Computed properties of Rb2NaLi3H6 (C2)

This crystal was derived from RbNa2H3 (Immm; itself a constructed crystal) by replacing 75% of the Na by Li in an ordered pattern.

How was it computed?
Our DFT code relaxed the cell in r2SCAN, with our DFT code's soft PAW datasets, plane waves to 500 eV, Gaussian smearing of 0.02 eV. That geometry also served for the hybrid HSE06 (Quantum ESPRESSO). A copy was also relaxed with PBEsol (our DFT code).

Computing times, on virtual CPUs of a shared AMD EPYC server
Method | k-points | One run
r2SCAN (our DFT code) | 4×5×5 | 45 s on 1 CPU
PBEsol (our DFT code) | 4×5×5 | 28 s on 1 CPU
r2SCAN+D3(BJ) (our DFT code) | 4×5×5 | 27 s on 1 CPU
HSE06 (Quantum ESPRESSO) | 3×3×3 | not given
DD-RSH-CAM+SOC (our DFT code) | 3×3×3 | 2.2 min on 2 CPUs
One run is the wall time to compute the 12-atom cell from scratch, at fixed geometry with those k-points, plus any analysis of its bands, orbitals and charges, which differs between methods. One run of DD-RSH-CAM+SOC (our DFT code) leaves out the run for its permittivity.

The HSE06 k-mesh misses a band edge, which was reached by a step of 0.38 eV along the r2SCAN bands.

Where are the atoms?
The crystal is monoclinic (C2). Its primitive cell in POSCAR format:
Rb2NaLi3H6
1.0
0 3.989 -4.1526
0 -3.988 -4.1524
-5.2466 1.994 2.0762
H Li Na Rb
6 3 1 2
Direct
0.5 0.0169 0.0337
0 0.4984 0.9968
0.7583 0.0115 0.5017
0.2417 0.4902 0.5017
0.7643 0.4775 0.4766
0.2357 0.9991 0.4766
0.5 0.1913 0.3826
0 0.688 0.376
0 0.3072 0.6143
0.5 0.811 0.622
0 0.008 0.0159
0.5 0.501 0.002

What does the calculation predict?
Band gap (eV): r2SCAN gives 3.34, HSE06 gives 3.74, PBEsol gives 2.58
Formation energy (eV/atom): r2SCAN gives −0.333, PBEsol gives −0.282
Volume per atom (Å³): r2SCAN gives 14.48, PBEsol gives 14.09
Mean static permittivity: r2SCAN gives 10.5, PBEsol gives 10.3
Bulk modulus (GPa): PBEsol gives 22

In r2SCAN the gap is indirect; the valence edge is mainly H s; the conduction edge is mainly Rb s. The hybrid DD-RSH-CAM+SOC in our DFT code disagrees on the band gap, giving 5.12 eV.

What is known of its stability?
At 0 K, r2SCAN finds no imaginary vibration at the zone centre.